Relaxed surfaces of WIrRu2 (Cmcm)

Miller indices refer to the conventional cell with roughly a = 5.5 Å, b = 9.5 Å, c = 4.4 Å. A slab's termination, or an adsorbate's site, needn't be the most stable one. Unless it was free, the lattice is the bulk crystal's, which may come from another functional.

A (001) slab (6 Ir, 12 Ru and 6 W atoms), relaxed in r2SCAN:
24
Lattice="5.471 0 0 -2.717 4.7486 0 0 0 25.6327" pbc="T T F"
Ru 0.033 1.592 7.428
Ir -1.334 3.947 7.432
Ru 1.389 3.93 7.428
W 2.722 1.594 7.51
Ru 1.368 0.812 9.522
Ir 4.104 0.793 9.535
W 0.032 3.155 9.54
Ru 2.728 3.158 9.522
Ru 0.022 1.575 11.722
Ru 1.398 3.947 11.722
Ir -1.36 3.962 11.708
W 2.725 1.592 11.77
Ru 1.356 0.802 13.911
Ir 4.114 0.787 13.925
W 0.029 3.156 13.863
Ru 2.732 3.173 13.911
Ru 0.026 1.591 16.111
W 2.722 1.594 16.093
Ru 1.386 3.936 16.111
Ir -1.35 3.956 16.097
W 0.032 3.154 18.122
Ru 1.365 0.819 18.205
Ir 4.088 0.802 18.201
Ru 2.721 3.157 18.205

A (110) slab (6 Ir, 12 Ru and 6 W atoms), relaxed in r2SCAN:
24
Lattice="4.3571 0 0 0 5.471 0 0 0 27.4078" pbc="T T F"
Ru 3.268 1.407 7.477
Ir 3.268 4.111 7.479
Ru 1.089 2.7 8.137
W 1.089 0.025 8.223
Ru 3.268 0.043 9.742
W 3.268 2.721 9.717
Ru 1.089 1.366 10.495
Ir 1.089 4.12 10.523
Ir 3.268 1.362 12.117
Ru 3.268 4.11 12.146
W 1.089 2.747 12.94
Ru 1.089 5.445 12.903
Ru 3.268 2.743 14.505
W 3.268 5.44 14.468
Ir 1.089 1.355 15.291
Ru 1.089 4.078 15.261
Ru 3.268 1.351 16.913
Ir 3.268 4.068 16.885
Ru 1.089 2.674 17.665
W 1.089 5.467 17.69
W 3.268 2.692 19.184
Ru 3.268 0.017 19.271
Ru 1.089 1.31 19.93
Ir 1.089 4.077 19.929

A (010) slab (6 Ir, 12 Ru and 6 W atoms), relaxed in r2SCAN:
24
Lattice="4.3571 0 0 0 5.4894 0 0 0 27.3919" pbc="T T F"
Ru 1.089 1.36 7.482
Ru 1.089 4.13 7.482
Ir 3.268 0 8.151
W 3.268 2.745 8.242
W 1.089 0 9.734
Ir 1.089 2.745 9.756
Ru 3.268 1.37 10.537
Ru 3.268 4.119 10.537
Ru 1.089 1.369 12.119
Ru 1.089 4.121 12.119
W 3.268 0 12.921
Ir 3.268 2.745 12.885
Ir 1.089 0 14.507
W 1.089 2.745 14.471
Ru 3.268 1.376 15.273
Ru 3.268 4.113 15.273
Ru 1.089 1.375 16.855
Ru 1.089 4.115 16.855
Ir 3.268 0 17.636
W 3.268 2.745 17.658
W 1.089 0 19.15
Ir 1.089 2.745 19.241
Ru 3.268 1.385 19.91
Ru 3.268 4.105 19.91

A (041) slab (10 Ir, 20 Ru and 10 W atoms), relaxed in r2SCAN:
40
Lattice="5.4894 0 0 -2.7447 9.9164 0 0 0 23.4419" pbc="T T F"
Ir 2.744 0.563 7.455
Ru -1.274 5.521 7.455
Ru 1.276 5.521 7.454
W 0.001 0.57 7.555
Ru 1.389 2.812 7.774
Ru 4.1 2.811 7.774
Ir 2.745 7.747 7.782
W 0.001 7.906 7.831
Ir 2.745 4.387 9.445
W 0 4.396 9.451
Ru -1.367 9.316 9.477
Ru 1.368 9.316 9.477
Ir 0 1.708 9.801
W 2.745 1.712 9.813
Ru -1.35 6.657 9.771
Ru 1.351 6.657 9.771
Ru 1.369 3.253 11.547
Ru 4.12 3.253 11.547
W 0 8.221 11.565
Ir 2.745 8.193 11.55
Ru 1.369 0.576 11.895
Ru 4.12 0.576 11.895
W 2.745 5.524 11.877
Ir 0 5.552 11.892
Ir 0 2.121 13.64
W 2.745 2.117 13.629
Ru -1.395 7.088 13.671
Ru 1.394 7.088 13.671
Ru 1.377 4.429 13.965
Ru 4.112 4.43 13.965
W 2.745 9.349 13.991
Ir -0.001 9.359 13.997
W 2.744 5.84 15.61
Ru 1.39 1.018 15.668
Ru 4.1 1.017 15.667
Ir 0 5.998 15.66
W -0.001 3.259 15.887
Ir 2.745 3.266 15.987
Ru -1.471 8.224 15.987
Ru 1.469 8.225 15.987
